Relaxed surfaces of MoN (P63mc)

Miller indices refer to the conventional cell with roughly a = 5.7 Å, c = 5.6 Å. A slab's termination, or an adsorbate's site, needn't be the most stable one. Unless it was free, the lattice is the bulk crystal's, which may come from another functional.

A (10-10) slab (16 Mo and 16 N atoms), relaxed in r2SCAN with the first 16 atoms held:
32
Lattice="5.6377 0 0 0 5.737 0 0 0 23.6898" pbc="T T F"
N 4.204 1.434 6.248
N 4.204 4.303 6.248
Mo 2.923 0 6.962
Mo 5.578 0 7.038
Mo 5.526 2.869 7.022
Mo 2.867 2.869 7.061
N 1.396 1.437 7.513
N 1.396 4.3 7.513
N 4.126 0 8.588
N 4.286 2.869 8.611
Mo 0.011 1.312 9.281
Mo 0.011 4.425 9.281
Mo 2.83 1.556 9.422
Mo 2.83 4.181 9.422
N 1.456 0 10.181
N 1.278 2.869 10.179
N 4.245 1.426 11.03
N 4.245 4.311 11.03
Mo 2.836 0 11.912
Mo 5.618 0 11.909
Mo 2.827 2.869 11.879
Mo 5.602 2.869 11.929
N 1.403 1.438 12.61
N 1.403 4.299 12.61
N 4.263 0 13.71
N 4.167 2.869 13.716
Mo 2.723 1.356 14.191
Mo 0.063 1.503 14.171
Mo 0.063 4.234 14.171
Mo 2.723 4.381 14.191
N 1.377 0 14.963
N 1.42 2.869 14.96

A (10-10) slab (16 Mo and 16 N atoms), relaxed in r2SCAN with the first 16 atoms held:
32
Lattice="5.6377 0 0 0 5.737 0 0 0 23.6898" pbc="T T F"
N 1.389 0 6.233
N 1.438 2.869 6.233
Mo 2.765 1.279 6.992
Mo 0.064 1.555 7.015
Mo 0.064 4.182 7.015
Mo 2.765 4.458 6.992
N 4.305 0 7.607
N 4.149 2.869 7.618
N 1.431 1.439 8.58
N 1.431 4.298 8.58
Mo 0.011 2.869 9.213
Mo 2.792 0 9.354
Mo 5.611 0 9.354
Mo 2.83 2.869 9.495
N 4.275 1.432 10.181
N 4.275 4.305 10.181
N 1.456 0 11.032
N 1.327 2.869 11.035
Mo 0.032 1.398 11.923
Mo 2.812 1.471 11.896
Mo 0.032 4.339 11.923
Mo 2.812 4.266 11.896
N 4.205 0 12.61
N 4.271 2.869 12.598
N 1.424 1.435 13.741
N 1.424 4.302 13.741
Mo 2.928 0 14.205
Mo 5.58 0 14.165
Mo 2.912 2.869 14.177
Mo 5.565 2.869 14.182
N 4.239 1.434 14.958
N 4.239 4.303 14.958

A (10-10) slab with H added as an adsorbate (1 H, 32 Mo and 32 N atoms), relaxed in r2SCAN with the first 32 atoms held:
65
Lattice="5.6377 5.737 0 -5.6377 5.737 0 0 0 23.6898" pbc="T T F"
N 1.438 2.869 6.233
N -4.248 5.737 6.233
N 1.389 5.737 6.233
N 1.438 8.606 6.233
Mo 0.064 1.555 7.015
Mo 0.064 4.182 7.015
Mo -2.873 4.458 6.992
Mo 2.765 4.458 6.992
Mo -2.873 7.016 6.992
Mo 2.765 7.016 6.992
Mo 0.064 7.292 7.015
Mo 0.064 9.92 7.015
N -1.489 2.869 7.618
N -1.332 5.737 7.607
N 4.305 5.737 7.607
N -1.489 8.606 7.618
N -4.207 4.298 8.58
N 1.431 4.298 8.58
N -4.207 7.176 8.58
N 1.431 7.176 8.58
Mo 0.011 2.869 9.213
Mo 0.011 8.606 9.213
Mo -2.845 5.737 9.354
Mo -0.026 5.737 9.354
Mo 2.792 5.737 9.354
Mo 5.611 5.737 9.354
Mo -2.808 2.869 9.495
Mo -2.808 8.606 9.495
N -1.363 1.432 10.181
N -1.363 4.305 10.181
N -1.363 7.17 10.181
N -1.363 10.042 10.181
N 1.319 2.875 11.037
N -4.175 5.738 11.037
N 1.467 5.735 11.03
N 1.319 8.6 11.037
Mo 0.037 1.387 11.933
Mo -2.829 4.266 11.902
Mo 2.818 4.271 11.901
Mo 0.028 4.363 11.927
Mo 0.029 7.107 11.926
Mo -2.83 7.211 11.902
Mo 2.817 7.201 11.898
Mo 0.037 10.089 11.932
N -1.36 2.871 12.597
N -1.457 5.738 12.608
N 4.221 5.737 12.614
N -1.357 8.603 12.596
N 1.425 4.26 13.618
N 1.427 7.207 13.617
N -4.217 4.315 13.763
N -4.214 7.158 13.762
Mo -2.726 2.865 14.168
Mo -0.081 2.867 14.187
Mo -2.677 5.732 14.212
Mo 0.021 5.736 14.214
Mo 2.841 5.732 14.247
Mo 5.534 5.738 14.178
Mo -2.723 8.61 14.17
Mo -0.078 8.597 14.186
N -1.388 4.307 14.956
N -1.39 7.164 14.956
N 4.225 7.17 14.956
N -1.409 10.037 14.957
H 1.399 5.733 15.578

A (10-10) slab with H added as an adsorbate (1 H, 32 Mo and 32 N atoms), relaxed in r2SCAN with the first 32 atoms held:
65
Lattice="5.6377 5.737 0 -5.6377 5.737 0 0 0 23.6898" pbc="T T F"
N 1.438 2.869 6.233
N -4.248 5.737 6.233
N 1.389 5.737 6.233
N 1.438 8.606 6.233
Mo 0.064 1.555 7.015
Mo 0.064 4.182 7.015
Mo -2.873 4.458 6.992
Mo 2.765 4.458 6.992
Mo -2.873 7.016 6.992
Mo 2.765 7.016 6.992
Mo 0.064 7.292 7.015
Mo 0.064 9.92 7.015
N -1.489 2.869 7.618
N -1.332 5.737 7.607
N 4.305 5.737 7.607
N -1.489 8.606 7.618
N -4.207 4.298 8.58
N 1.431 4.298 8.58
N -4.207 7.176 8.58
N 1.431 7.176 8.58
Mo 0.011 2.869 9.213
Mo 0.011 8.606 9.213
Mo -2.845 5.737 9.354
Mo -0.026 5.737 9.354
Mo 2.792 5.737 9.354
Mo 5.611 5.737 9.354
Mo -2.808 2.869 9.495
Mo -2.808 8.606 9.495
N -1.363 1.432 10.181
N -1.363 4.305 10.181
N -1.363 7.17 10.181
N -1.363 10.042 10.181
N 1.328 2.859 11.034
N -4.183 5.73 11.03
N 1.474 5.729 11.033
N 1.31 8.592 11.031
Mo 0.03 1.383 11.919
Mo -2.822 4.232 11.883
Mo 2.816 4.242 11.893
Mo 0.033 4.341 11.936
Mo 0.028 7.104 11.91
Mo -2.818 7.207 11.893
Mo 2.822 7.219 11.883
Mo 0.035 10.076 11.933
N -1.362 2.874 12.622
N -1.447 5.703 12.641
N 4.193 5.735 12.62
N -1.359 8.583 12.611
N 1.416 1.44 13.586
N 1.421 7.166 13.583
N -4.177 4.306 13.763
N 1.432 4.299 13.798
Mo -0.036 2.8 14.181
Mo 5.601 5.739 14.17
Mo -0.014 5.799 14.169
Mo 2.929 5.778 14.236
Mo -2.739 5.884 14.225
Mo 2.88 8.493 14.188
Mo -2.726 8.572 14.198
Mo -0.055 8.608 14.19
N -1.374 1.439 15.003
N -1.366 7.163 15.005
N -1.393 10.036 14.95
N -1.41 4.304 15.051
H -1.392 4.299 16.07

A (10-10) slab with H added as an adsorbate (1 H, 32 Mo and 32 N atoms), relaxed in r2SCAN with the first 32 atoms held:
65
Lattice="5.6377 5.737 0 -5.6377 5.737 0 0 0 23.6898" pbc="T T F"
N -1.433 4.303 6.248
N 4.204 4.303 6.248
N -1.433 7.171 6.248
N 4.204 7.171 6.248
Mo -0.112 2.869 7.022
Mo -2.714 5.737 6.962
Mo -0.06 5.737 7.038
Mo 2.923 5.737 6.962
Mo 5.578 5.737 7.038
Mo -0.112 8.606 7.022
Mo -2.771 2.869 7.061
Mo -2.771 8.606 7.061
N 1.396 1.437 7.513
N 1.396 4.3 7.513
N 1.396 7.174 7.513
N 1.396 10.037 7.513
N -1.352 2.869 8.611
N -1.512 5.737 8.588
N 4.126 5.737 8.588
N -1.352 8.606 8.611
Mo 0.011 1.312 9.281
Mo 0.011 4.425 9.281
Mo 0.011 7.049 9.281
Mo 0.011 10.162 9.281
Mo -2.808 4.181 9.422
Mo 2.83 4.181 9.422
Mo -2.808 7.293 9.422
Mo 2.83 7.293 9.422
N 1.278 2.869 10.179
N -4.182 5.737 10.181
N 1.456 5.737 10.181
N 1.278 8.606 10.179
N -1.38 4.318 11.034
N -1.408 7.172 11.035
N 4.235 7.161 11.034
N -1.376 10.051 11.028
Mo -2.807 2.896 11.88
Mo -0.039 2.861 11.939
Mo 2.824 2.91 11.878
Mo -2.808 5.715 11.919
Mo 2.825 5.703 11.926
Mo 5.615 5.746 11.912
Mo -0.033 5.755 11.919
Mo -0.029 8.603 11.942
N 1.414 1.446 12.605
N 1.37 4.307 12.607
N 1.417 7.177 12.614
N 1.408 10.037 12.616
N 4.261 5.775 13.607
N -1.477 8.571 13.613
N -1.38 5.719 13.733
N -1.469 2.883 13.75
Mo 0.065 1.508 14.168
Mo 0.101 4.24 14.177
Mo -2.954 4.369 14.197
Mo 2.8 4.37 14.241
Mo -2.924 7.08 14.192
Mo 2.718 7.079 14.198
Mo 0.055 7.244 14.173
Mo -0.014 9.98 14.216
N 1.432 2.865 14.959
N -4.281 5.738 14.959
N 1.382 5.74 14.962
N 1.404 8.605 14.96
H 4.194 4.312 15.572

A (10-10) slab with OH added as an adsorbate (1 H, 32 Mo, 32 N and 1 O atoms), relaxed in r2SCAN with the first 32 atoms held:
66
Lattice="5.6377 5.737 0 -5.6377 5.737 0 0 0 23.6898" pbc="T T F"
N 1.438 2.869 6.233
N -4.248 5.737 6.233
N 1.389 5.737 6.233
N 1.438 8.606 6.233
Mo 0.064 1.555 7.015
Mo 0.064 4.182 7.015
Mo -2.873 4.458 6.992
Mo 2.765 4.458 6.992
Mo -2.873 7.016 6.992
Mo 2.765 7.016 6.992
Mo 0.064 7.292 7.015
Mo 0.064 9.92 7.015
N -1.489 2.869 7.618
N -1.332 5.737 7.607
N 4.305 5.737 7.607
N -1.489 8.606 7.618
N -4.207 4.298 8.58
N 1.431 4.298 8.58
N -4.207 7.176 8.58
N 1.431 7.176 8.58
Mo 0.011 2.869 9.213
Mo 0.011 8.606 9.213
Mo -2.845 5.737 9.354
Mo -0.026 5.737 9.354
Mo 2.792 5.737 9.354
Mo 5.611 5.737 9.354
Mo -2.808 2.869 9.495
Mo -2.808 8.606 9.495
N -1.363 1.432 10.181
N -1.363 4.305 10.181
N -1.363 7.17 10.181
N -1.363 10.042 10.181
N 1.309 2.832 11.039
N -4.164 5.709 11.03
N 1.476 5.702 11.036
N 1.316 8.572 11.034
Mo 0.038 1.331 11.922
Mo -2.827 4.207 11.859
Mo 2.809 4.214 11.885
Mo 0.028 4.335 11.925
Mo 0.04 7.083 11.91
Mo -2.81 7.172 11.91
Mo 2.822 7.177 11.897
Mo 0.025 10.076 11.935
N -1.347 2.832 12.604
N -1.443 5.697 12.632
N 4.183 5.691 12.633
N -1.349 8.566 12.615
N 1.384 1.476 13.623
N -4.157 4.301 13.585
N 1.466 4.312 13.729
N 1.375 7.155 13.695
Mo -2.751 2.804 14.174
Mo -0.092 2.951 14.189
Mo -0.079 5.671 14.167
Mo 2.944 5.836 14.227
Mo -2.725 8.553 14.173
Mo -0.06 8.703 14.212
Mo 0 11.425 14.222
Mo -2.748 5.854 14.299
N -1.367 1.433 14.961
N -1.45 4.289 14.978
N -1.357 7.176 14.964
N -1.41 10.034 14.976
O -4.208 5.833 15.83
H -4.164 5.123 16.48

A (10-10) slab with OH added as an adsorbate (1 H, 32 Mo, 32 N and 1 O atoms), relaxed in r2SCAN with the first 32 atoms held:
66
Lattice="5.6377 5.737 0 -5.6377 5.737 0 0 0 23.6898" pbc="T T F"
N -1.433 4.303 6.248
N 4.204 4.303 6.248
N -1.433 7.171 6.248
N 4.204 7.171 6.248
Mo -0.112 2.869 7.022
Mo -2.714 5.737 6.962
Mo -0.06 5.737 7.038
Mo 2.923 5.737 6.962
Mo 5.578 5.737 7.038
Mo -0.112 8.606 7.022
Mo -2.771 2.869 7.061
Mo -2.771 8.606 7.061
N 1.396 1.437 7.513
N 1.396 4.3 7.513
N 1.396 7.174 7.513
N 1.396 10.037 7.513
N -1.352 2.869 8.611
N -1.512 5.737 8.588
N 4.126 5.737 8.588
N -1.352 8.606 8.611
Mo 0.011 1.312 9.281
Mo 0.011 4.425 9.281
Mo 0.011 7.049 9.281
Mo 0.011 10.162 9.281
Mo -2.808 4.181 9.422
Mo 2.83 4.181 9.422
Mo -2.808 7.293 9.422
Mo 2.83 7.293 9.422
N 1.278 2.869 10.179
N -4.182 5.737 10.181
N 1.456 5.737 10.181
N 1.278 8.606 10.179
N -1.381 4.317 11.032
N -1.41 7.17 11.035
N 4.235 7.161 11.036
N -1.372 10.053 11.028
Mo -2.811 2.899 11.878
Mo -0.039 2.86 11.936
Mo 2.823 2.907 11.867
Mo -2.812 5.713 11.919
Mo 2.824 5.703 11.922
Mo 5.613 5.745 11.919
Mo -0.031 5.755 11.916
Mo -0.031 8.599 11.946
N 1.412 1.451 12.608
N 1.378 4.306 12.617
N 1.421 7.175 12.614
N 1.399 10.034 12.626
N 4.257 5.774 13.624
N -1.485 8.592 13.6
N -1.374 5.714 13.704
N -1.475 2.871 13.752
Mo 0.072 1.511 14.167
Mo 0.088 4.227 14.173
Mo -2.94 4.376 14.2
Mo 2.766 4.384 14.245
Mo -2.909 7.064 14.204
Mo 2.703 7.077 14.195
Mo 0.038 7.256 14.181
Mo 0.004 9.982 14.225
N 1.437 2.865 14.969
N -4.269 5.741 14.962
N 1.364 5.745 14.966
N 1.4 8.602 14.972
O 4.202 4.399 15.817
H -1.499 9.428 16.467

A (10-10) slab with OH added as an adsorbate (1 H, 32 Mo, 32 N and 1 O atoms), relaxed in r2SCAN with the first 32 atoms held:
66
Lattice="5.6377 5.737 0 -5.6377 5.737 0 0 0 23.6898" pbc="T T F"
N 1.438 2.869 6.233
N -4.248 5.737 6.233
N 1.389 5.737 6.233
N 1.438 8.606 6.233
Mo 0.064 1.555 7.015
Mo 0.064 4.182 7.015
Mo -2.873 4.458 6.992
Mo 2.765 4.458 6.992
Mo -2.873 7.016 6.992
Mo 2.765 7.016 6.992
Mo 0.064 7.292 7.015
Mo 0.064 9.92 7.015
N -1.489 2.869 7.618
N -1.332 5.737 7.607
N 4.305 5.737 7.607
N -1.489 8.606 7.618
N -4.207 4.298 8.58
N 1.431 4.298 8.58
N -4.207 7.176 8.58
N 1.431 7.176 8.58
Mo 0.011 2.869 9.213
Mo 0.011 8.606 9.213
Mo -2.845 5.737 9.354
Mo -0.026 5.737 9.354
Mo 2.792 5.737 9.354
Mo 5.611 5.737 9.354
Mo -2.808 2.869 9.495
Mo -2.808 8.606 9.495
N -1.363 1.432 10.181
N -1.363 4.305 10.181
N -1.363 7.17 10.181
N -1.363 10.042 10.181
N 1.321 2.867 11.036
N -4.174 5.737 11.029
N 1.463 5.737 11.036
N 1.321 8.607 11.036
Mo 0.028 1.376 11.928
Mo -2.823 4.268 11.895
Mo 2.811 4.268 11.902
Mo 0.033 4.352 11.928
Mo 0.033 7.122 11.928
Mo -2.823 7.206 11.895
Mo 2.811 7.206 11.902
Mo 0.028 10.098 11.928
N -1.359 2.867 12.597
N -1.428 5.737 12.624
N 4.197 5.737 12.624
N -1.359 8.607 12.597
N 1.428 1.458 13.614
N 1.428 10.016 13.614
N 1.421 4.312 13.763
N 1.421 7.162 13.763
Mo -2.728 2.88 14.17
Mo -0.076 2.858 14.185
Mo -0.089 5.737 14.172
Mo 2.944 5.737 14.212
Mo 5.624 5.737 14.221
Mo -2.728 8.594 14.17
Mo -0.076 8.616 14.185
Mo -2.761 5.737 14.265
N -1.399 1.433 14.962
N -1.404 4.297 14.966
N -1.404 7.177 14.966
N -1.399 10.041 14.962
O -4.215 5.737 15.799
H -4.238 5.737 16.756

A (10-10) slab (32 Mo and 32 N atoms), relaxed in r2SCAN with the first 32 atoms held:
64
Lattice="5.6377 5.737 0 -5.6377 5.737 0 0 0 23.6898" pbc="T T F"
N 1.438 2.869 6.233
N -4.248 5.737 6.233
N 1.389 5.737 6.233
N 1.438 8.606 6.233
Mo 0.064 1.555 7.015
Mo 0.064 4.182 7.015
Mo -2.873 4.458 6.992
Mo 2.765 4.458 6.992
Mo -2.873 7.016 6.992
Mo 2.765 7.016 6.992
Mo 0.064 7.292 7.015
Mo 0.064 9.92 7.015
N -1.489 2.869 7.618
N -1.332 5.737 7.607
N 4.305 5.737 7.607
N -1.489 8.606 7.618
N -4.207 4.298 8.58
N 1.431 4.298 8.58
N -4.207 7.176 8.58
N 1.431 7.176 8.58
Mo 0.011 2.869 9.213
Mo 0.011 8.606 9.213
Mo -2.845 5.737 9.354
Mo -0.026 5.737 9.354
Mo 2.792 5.737 9.354
Mo 5.611 5.737 9.354
Mo -2.808 2.869 9.495
Mo -2.808 8.606 9.495
N -1.363 1.432 10.181
N -1.363 4.305 10.181
N -1.363 7.17 10.181
N -1.363 10.042 10.181
N 1.326 2.854 11.035
N -4.178 5.724 11.033
N 1.459 5.724 11.032
N 1.326 8.591 11.035
Mo 0.034 1.384 11.921
Mo -2.826 4.249 11.892
Mo 2.812 4.249 11.892
Mo 0.033 4.329 11.919
Mo 0.034 7.121 11.921
Mo -2.823 7.193 11.895
Mo 2.815 7.193 11.895
Mo 0.033 10.066 11.92
N -1.363 2.854 12.601
N -1.434 5.72 12.613
N 4.204 5.72 12.613
N -1.363 8.591 12.601
N 1.404 1.432 13.726
N -4.188 4.299 13.737
N 1.45 4.299 13.737
N 1.404 7.169 13.727
Mo -2.722 2.834 14.177
Mo -0.07 2.898 14.181
Mo -0.053 5.703 14.162
Mo 5.585 5.703 14.162
Mo -2.707 5.782 14.211
Mo 2.93 5.782 14.211
Mo -2.723 8.571 14.177
Mo -0.07 8.635 14.181
N -1.375 1.428 14.961
N -1.413 4.298 14.956
N 4.225 4.298 14.956
N -1.375 7.165 14.961

A (10-10) slab (32 Mo and 32 N atoms), relaxed in r2SCAN with the first 32 atoms held:
64
Lattice="5.6377 5.737 0 -5.6377 5.737 0 0 0 23.6898" pbc="T T F"
N -1.433 4.303 6.248
N 4.204 4.303 6.248
N -1.433 7.171 6.248
N 4.204 7.171 6.248
Mo -0.112 2.869 7.022
Mo -2.714 5.737 6.962
Mo -0.06 5.737 7.038
Mo 2.923 5.737 6.962
Mo 5.578 5.737 7.038
Mo -0.112 8.606 7.022
Mo -2.771 2.869 7.061
Mo -2.771 8.606 7.061
N 1.396 1.437 7.513
N 1.396 4.3 7.513
N 1.396 7.174 7.513
N 1.396 10.037 7.513
N -1.352 2.869 8.611
N -1.512 5.737 8.588
N 4.126 5.737 8.588
N -1.352 8.606 8.611
Mo 0.011 1.312 9.281
Mo 0.011 4.425 9.281
Mo 0.011 7.049 9.281
Mo 0.011 10.162 9.281
Mo -2.808 4.181 9.422
Mo 2.83 4.181 9.422
Mo -2.808 7.293 9.422
Mo 2.83 7.293 9.422
N 1.278 2.869 10.179
N -4.182 5.737 10.181
N 1.456 5.737 10.181
N 1.278 8.606 10.179
N -1.392 1.425 11.031
N -1.392 4.311 11.031
N -1.393 7.161 11.031
N -1.393 10.048 11.032
Mo -2.813 2.868 11.877
Mo -0.039 2.868 11.93
Mo -2.806 5.736 11.911
Mo -0.023 5.736 11.911
Mo 2.831 5.737 11.91
Mo 5.615 5.736 11.911
Mo -2.813 8.605 11.876
Mo -0.039 8.605 11.929
N 1.402 1.437 12.614
N 1.402 4.298 12.614
N 1.401 7.176 12.614
N 1.401 10.034 12.614
N -1.478 2.868 13.719
N -1.373 5.737 13.707
N 4.266 5.736 13.709
N -1.478 8.605 13.725
Mo 0.058 1.508 14.171
Mo 0.061 4.228 14.171
Mo -2.918 4.389 14.194
Mo 2.72 4.389 14.194
Mo -2.919 7.084 14.192
Mo 2.719 7.085 14.193
Mo 0.059 7.244 14.171
Mo 0.061 9.965 14.169
N 1.419 2.868 14.961
N -4.269 5.737 14.965
N 1.369 5.737 14.965
N 1.421 8.604 14.961
